Relaxed structures from a DFT study of atomic Br adsorbed on Si-terminated tetragonal MoSi2(112)

They can include metastable forms and reference structures, such as a clean host or a free molecule. Learned potentials proposed many of the starting structures, and made any amorphous part.

A slab (BrMo24Si60), relaxed in rev-vdW-DF2 with the first 48 atoms held:
85
Lattice="12.8556 0 0 -3.222 9.6417 0 0 0 25" pbc="T T F"
Si 3.178 3.18 6
Si 9.606 3.18 6
Si -0.039 6.394 6
Si 6.389 6.394 6
Si 3.172 9.608 6
Si 9.6 9.608 6
Si 5.609 2.397 6.673
Si 12.036 2.397 6.673
Si 2.392 5.611 6.673
Si 8.82 5.611 6.673
Si -0.825 8.825 6.673
Si 5.603 8.825 6.673
Mo 1.581 1.583 7.321
Mo 8.009 1.583 7.321
Mo 4.793 4.797 7.321
Mo 11.22 4.797 7.321
Mo 1.576 8.011 7.321
Mo 8.004 8.011 7.321
Si 3.982 0.769 7.968
Si 10.41 0.769 7.968
Si 0.765 3.983 7.968
Si 7.193 3.983 7.968
Si 3.977 7.197 7.968
Si 10.404 7.197 7.968
Si 3.196 3.199 8.641
Si 9.624 3.199 8.641
Si -0.02 6.413 8.641
Si 6.407 6.413 8.641
Si 3.191 9.627 8.641
Si 9.619 9.627 8.641
Mo 5.597 2.385 9.289
Mo 12.024 2.385 9.289
Mo 2.38 5.599 9.289
Mo 8.808 5.599 9.289
Mo -0.836 8.813 9.289
Mo 5.591 8.813 9.289
Si 1.57 1.571 9.937
Si 7.997 1.571 9.937
Si 4.781 4.785 9.937
Si 11.209 4.785 9.937
Si 1.564 7.999 9.937
Si 7.992 7.999 9.937
Si 4 0.787 10.609
Si 10.428 0.787 10.609
Si 0.784 4.001 10.609
Si 7.212 4.001 10.609
Si 3.995 7.215 10.609
Si 10.423 7.215 10.609
Mo 3.196 3.187 11.257
Mo 9.617 3.188 11.261
Mo -0.031 6.408 11.26
Mo 6.402 6.404 11.262
Mo 3.183 9.617 11.263
Mo 9.611 9.618 11.262
Si 5.605 2.406 11.845
Si 12.04 2.403 11.846
Si 2.398 5.617 11.843
Si 8.82 5.618 11.845
Si -0.828 8.834 11.843
Si 5.6 8.832 11.846
Si 8.019 1.569 12.727
Si 4.801 4.783 12.735
Si 11.238 4.776 12.74
Si 1.583 7.996 12.723
Si 8.017 7.997 12.726
Si 1.581 1.579 12.759
Mo 0.803 4.012 13.147
Mo 4.02 0.804 13.168
Mo 10.449 0.806 13.166
Mo 7.239 4.019 13.166
Mo -2.409 7.237 13.173
Mo 4.018 7.233 13.172
Si 9.658 3.132 13.858
Si 3.213 3.152 13.859
Si -0.001 6.352 13.862
Si 6.433 6.355 13.86
Si 3.212 9.569 13.864
Si 9.625 9.592 13.85
Si 5.829 2.294 14.311
Si 2.551 5.529 14.306
Si 9.061 5.49 14.31
Si -0.627 8.736 14.313
Si 5.842 8.722 14.311
Si -0.602 2.304 14.444
Br -0.641 2.372 16.726

A slab (BrMo24Si60), relaxed in rev-vdW-DF2 with the first 48 atoms held:
85
Lattice="12.8556 0 0 -3.222 9.6417 0 0 0 25" pbc="T T F"
Si 3.178 3.18 6
Si 9.606 3.18 6
Si -0.039 6.394 6
Si 6.389 6.394 6
Si 3.172 9.608 6
Si 9.6 9.608 6
Si 5.609 2.397 6.673
Si 12.036 2.397 6.673
Si 2.392 5.611 6.673
Si 8.82 5.611 6.673
Si -0.825 8.825 6.673
Si 5.603 8.825 6.673
Mo 1.581 1.583 7.321
Mo 8.009 1.583 7.321
Mo 4.793 4.797 7.321
Mo 11.22 4.797 7.321
Mo 1.576 8.011 7.321
Mo 8.004 8.011 7.321
Si 3.982 0.769 7.968
Si 10.41 0.769 7.968
Si 0.765 3.983 7.968
Si 7.193 3.983 7.968
Si 3.977 7.197 7.968
Si 10.404 7.197 7.968
Si 3.196 3.199 8.641
Si 9.624 3.199 8.641
Si -0.02 6.413 8.641
Si 6.407 6.413 8.641
Si 3.191 9.627 8.641
Si 9.619 9.627 8.641
Mo 5.597 2.385 9.289
Mo 12.024 2.385 9.289
Mo 2.38 5.599 9.289
Mo 8.808 5.599 9.289
Mo -0.836 8.813 9.289
Mo 5.591 8.813 9.289
Si 1.57 1.571 9.937
Si 7.997 1.571 9.937
Si 4.781 4.785 9.937
Si 11.209 4.785 9.937
Si 1.564 7.999 9.937
Si 7.992 7.999 9.937
Si 4 0.787 10.609
Si 10.428 0.787 10.609
Si 0.784 4.001 10.609
Si 7.212 4.001 10.609
Si 3.995 7.215 10.609
Si 10.423 7.215 10.609
Mo 3.189 3.189 11.262
Mo 9.623 3.187 11.257
Mo -0.026 6.404 11.261
Mo 6.397 6.408 11.26
Mo 3.184 9.619 11.262
Mo 9.611 9.617 11.263
Si 5.612 2.403 11.847
Si 12.032 2.406 11.846
Si 2.391 5.618 11.845
Si 8.826 5.617 11.843
Si -0.828 8.832 11.846
Si 5.6 8.833 11.844
Si 1.591 1.568 12.726
Si 4.811 4.775 12.741
Si 11.228 4.784 12.735
Si 1.589 7.995 12.726
Si 8.01 7.996 12.724
Si 8.012 1.579 12.756
Mo 7.232 4.012 13.147
Mo 4.021 0.806 13.166
Mo 10.448 0.805 13.168
Mo 0.81 4.019 13.166
Mo -2.411 7.234 13.172
Mo 4.019 7.237 13.173
Si 3.199 9.591 13.849
Si 3.23 3.13 13.859
Si 9.642 3.153 13.86
Si 0.003 6.354 13.86
Si 6.428 6.351 13.862
Si 9.639 9.569 13.863
Si -0.596 2.291 14.313
Si 2.636 5.487 14.311
Si 8.976 5.532 14.307
Si -0.585 8.721 14.311
Si 5.802 8.735 14.312
Si 5.834 2.298 14.444
Br 5.793 2.372 16.724
